Relaxed structures from a DFT study of these cases:
- (cyclopentadienyl)tris(dimethylamido)hafnium adsorbed on a full inhibitor layer of trimethylamine (bound by NMe3 → C3H8N* + ½ H2; 3.2 per nm²) on bare Ru(0001)
- the reaction HfCp(NMe2)3 → C11H22HfN3* + H* (by C-H scission; HfCp(NMe2)3 = (cyclopentadienyl)tris(dimethylamido)hafnium) at a full inhibitor layer of trimethylamine (bound by NMe3 → C3H8N* + ½ H2; 3.2 per nm²) on bare Ru(0001)
- the reaction [C3H8N]* + HfCp(NMe2)3 → NMe2* + [C3H8N]Hf(C5H5)(NMe2)2* (HfCp(NMe2)3 = (cyclopentadienyl)tris(dimethylamido)hafnium) at a full inhibitor layer of trimethylamine (bound by NMe3 → C3H8N* + ½ H2; 3.2 per nm²) on bare Ru(0001)
- the reaction HfCp(NMe2)3 → Hf(C5H5)(NMe2)2* + NMe2* (HfCp(NMe2)3 = (cyclopentadienyl)tris(dimethylamido)hafnium) at a full inhibitor layer of trimethylamine (bound by NMe3 → C3H8N* + ½ H2; 3.2 per nm²) on bare Ru(0001)
- (cyclopentadienyl)tris(dimethylamido)hafnium adsorbed on a full inhibitor layer of trimethylamine (bound by NMe3 → C3H8N* + ½ H2; 3.2 per nm²), less one molecule per cell, on bare Ru(0001)
- the reaction HfCp(NMe2)3 → C11H22HfN3* + H* (by C-H scission; HfCp(NMe2)3 = (cyclopentadienyl)tris(dimethylamido)hafnium) at a full inhibitor layer of trimethylamine (bound by NMe3 → C3H8N* + ½ H2; 3.2 per nm²), less one molecule per cell, on bare Ru(0001)
- the reaction HfCp(NMe2)3 → Hf(C5H5)(NMe2)2* + NMe2* (HfCp(NMe2)3 = (cyclopentadienyl)tris(dimethylamido)hafnium) at a full inhibitor layer of trimethylamine (bound by NMe3 → C3H8N* + ½ H2; 3.2 per nm²), less one molecule per cell, on bare Ru(0001)
- the reaction [C3H8N]* + HfCp(NMe2)3 → NMe2* + [C3H8N]Hf(C5H5)(NMe2)2* (HfCp(NMe2)3 = (cyclopentadienyl)tris(dimethylamido)hafnium) at a full inhibitor layer of trimethylamine (bound by NMe3 → C3H8N* + ½ H2; 3.2 per nm²), less one molecule per cell, on bare Ru(0001)

They can include metastable forms and reference structures, such as a clean host or a free molecule. Learned potentials proposed many of the starting structures, and made any amorphous part.

A slab (C12H32N4Ru100), relaxed in r2SCAN+rVV10 with the first 50 atoms held:
148
Lattice="13.485 0 0 -6.7425 11.6784 0 0 0 25" pbc="T T F"
Ru 0 1.557 6
Ru 2.697 1.557 6
Ru 5.394 1.557 6
Ru 8.091 1.557 6
Ru 10.788 1.557 6
Ru -1.349 3.893 6
Ru 1.348 3.893 6
Ru 4.045 3.893 6
Ru 6.742 3.893 6
Ru 9.439 3.893 6
Ru -2.697 6.229 6
Ru 0 6.229 6
Ru 2.697 6.229 6
Ru 5.394 6.229 6
Ru 8.091 6.229 6
Ru -4.046 8.564 6
Ru -1.349 8.564 6
Ru 1.348 8.564 6
Ru 4.045 8.564 6
Ru 6.742 8.564 6
Ru -5.394 10.9 6
Ru -2.697 10.9 6
Ru 0 10.9 6
Ru 2.697 10.9 6
Ru 5.394 10.9 6
Ru 1.348 0.779 8.126
Ru 4.045 0.779 8.126
Ru 6.742 0.779 8.126
Ru 9.439 0.779 8.126
Ru 12.136 0.779 8.126
Ru 0 3.114 8.126
Ru 2.697 3.114 8.126
Ru 5.394 3.114 8.126
Ru 8.091 3.114 8.126
Ru 10.788 3.114 8.126
Ru -1.349 5.45 8.126
Ru 1.348 5.45 8.126
Ru 4.045 5.45 8.126
Ru 6.742 5.45 8.126
Ru 9.439 5.45 8.126
Ru -2.697 7.786 8.126
Ru 0 7.786 8.126
Ru 2.697 7.786 8.126
Ru 5.394 7.786 8.126
Ru 8.091 7.786 8.126
Ru -4.046 10.121 8.126
Ru -1.349 10.121 8.126
Ru 1.348 10.121 8.126
Ru 4.045 10.121 8.126
Ru 6.742 10.121 8.126
Ru -0.012 1.553 10.246
Ru 5.397 1.551 10.248
Ru 10.79 1.564 10.231
Ru 1.35 3.888 10.242
Ru 4.038 3.903 10.242
Ru 6.746 3.887 10.246
Ru -2.703 6.239 10.234
Ru 2.702 6.231 10.238
Ru 5.388 6.229 10.247
Ru -4.043 8.564 10.232
Ru -1.351 8.559 10.247
Ru 4.051 8.562 10.244
Ru -5.395 10.892 10.249
Ru 5.394 10.903 10.246
Ru 8.083 1.547 10.265
Ru 2.703 1.56 10.268
Ru -1.351 3.889 10.259
Ru 9.44 3.896 10.259
Ru 0.003 6.239 10.254
Ru 8.101 6.223 10.255
Ru 1.357 8.566 10.263
Ru 6.744 8.559 10.257
Ru -2.701 10.904 10.25
Ru 0.002 10.917 10.259
Ru 2.704 10.902 10.26
Ru 4.055 0.725 12.291
Ru 1.34 0.786 12.307
Ru 9.484 0.787 12.304
Ru -0.014 3.147 12.285
Ru 5.391 3.121 12.303
Ru 8.089 3.118 12.303
Ru 10.819 3.088 12.284
Ru -1.329 5.462 12.316
Ru 1.339 5.466 12.279
Ru 6.773 5.466 12.28
Ru 5.393 7.749 12.296
Ru 0.058 7.803 12.291
Ru 2.719 7.773 12.31
Ru 8.071 7.78 12.286
Ru -4 10.094 12.292
Ru -1.378 10.098 12.286
Ru 1.341 10.091 12.307
Ru 4.032 10.093 12.287
Ru 6.744 10.09 12.341
Ru 6.77 0.744 12.38
Ru 12.204 0.783 12.372
Ru 2.681 3.123 12.351
Ru 4.075 5.422 12.377
Ru 9.425 5.429 12.366
Ru -2.672 7.767 12.383
C -2.347 6.566 14.141
C -0.17 0.378 14.165
H 0.91 0.738 14.238
H 5.192 3.5 14.218
C 4.34 4.257 14.161
H -1.46 5.842 14.217
H 9.537 1.228 14.363
C 7 0.08 14.501
N 3.104 3.497 14.49
N 9.931 5.775 14.495
N 6.621 10.608 14.492
H 1.994 5.282 14.644
H 4.526 10.484 14.557
H 0.618 10.718 14.562
H 7.536 2.83 14.715
H 8.779 7.512 14.661
H 5.944 0.071 14.791
H 4.058 1.645 14.788
H 10.973 3.966 14.774
H -2.085 7.285 14.933
H -4.79 10.53 14.854
H 12.838 0.958 14.974
H 4.617 4.951 14.971
C 2.14 4.349 15.201
C 8.961 6.594 15.229
C 5.391 10.173 15.159
C 9.159 0.725 15.319
C 3.372 2.312 15.319
H 1.187 3.827 15.288
C 10.25 4.591 15.309
H 8.024 6.047 15.337
H 5.384 9.088 15.251
H 2.702 11.354 15.283
N 7.75 0.856 15.44
C -5.725 10.268 15.357
H 2.438 1.779 15.501
H 9.341 4.018 15.473
C 7.318 2.21 15.622
H 7.751 9.196 15.554
H 6.241 2.242 15.782
H 9.679 1.236 16.134
H 2.528 4.599 16.199
H 9.365 6.859 16.218
H 5.31 10.643 16.151
H 3.814 2.614 16.28
H -2.807 4.901 16.273
H -5.801 10.815 16.308
H 7.825 2.651 16.484
